Relaxed crystal structures

CsTaI6 (P-31c), relaxed in r2SCAN+rVV10:
{"group": "P-31c", "cell": {"a": 7.239, "c": 17.393}, "sites": [["Ta", "2c", "1/3", "2/3", 0.25], ["Cs", "2b", 0, 0, 0], ["I", "12i", 0.015, 0.3613, 0.1598]]}

CuNbI6 (P-1), relaxed in r2SCAN+rVV10:
{"group": "P-1", "cell": {"a": 7.042, "b": 12.213, "c": 6.997, "alpha": 108.88, "beta": 80.98, "gamma": 90.28}, "sites": [["Nb", "1a", 0, 0, 0], ["Nb", "1e", 0.5, 0.5, 0], ["Cu", "2i", 0.4483, 0.2325, 0.3572], ["I", "2i", 0.1244, 0.8861, 0.2334], ["I", "2i", 0.113, 0.211, 0.2512], ["I", "2i", 0.6369, 0.0363, 0.2466], ["I", "2i", 0.6381, 0.3841, 0.2408], ["I", "2i", 0.6297, 0.7067, 0.2444], ["I", "2i", 0.1511, 0.5403, 0.242]]}

CuNbI6 (P2/m), relaxed in r2SCAN+rVV10:
{"group": "P2/m", "cell": {"a": 7.018, "b": 12.056, "c": 7.131, "beta": 108.39}, "sites": [["Nb", "2i", 0, 0.1802, 0], ["Cu", "2n", 0.3779, 0.5, 0.099], ["I", "2m", 0.2359, 0, 0.2343], ["I", "4o", 0.2423, 0.3277, 0.2488], ["I", "4o", 0.2386, 0.166, 0.7681], ["I", "2n", 0.2416, 0.5, 0.727]]}

CuNbI6 (Amm2), relaxed in r2SCAN+rVV10:
{"group": "Amm2", "cell": {"a": 12.055, "b": 8.342, "c": 11.483}, "sites": [["Nb", "4c", 0.1802, 0, 0], ["Cu", "4e", 0.5, 0.2403, 0.1342], ["I", "4d", 0, 0.2333, 0.0011], ["I", "8f", 0.3267, 0.2451, -0.0043], ["I", "4c", 0.1685, 0, 0.2349], ["I", "4c", 0.1637, 0, 0.7646], ["I", "2b", 0.5, 0, 0.2634], ["I", "2b", 0.5, 0, 0.7469]]}

InNbI6 (R-3), relaxed in r2SCAN+rVV10:
{"group": "R-3", "cell": {"a": 7.164, "c": 19.491}, "sites": [["Nb", "3a", 0, 0, 0], ["In", "3b", 0, 0, 0.5], ["I", "18f", 0.3318, 0.0122, 0.082]]}
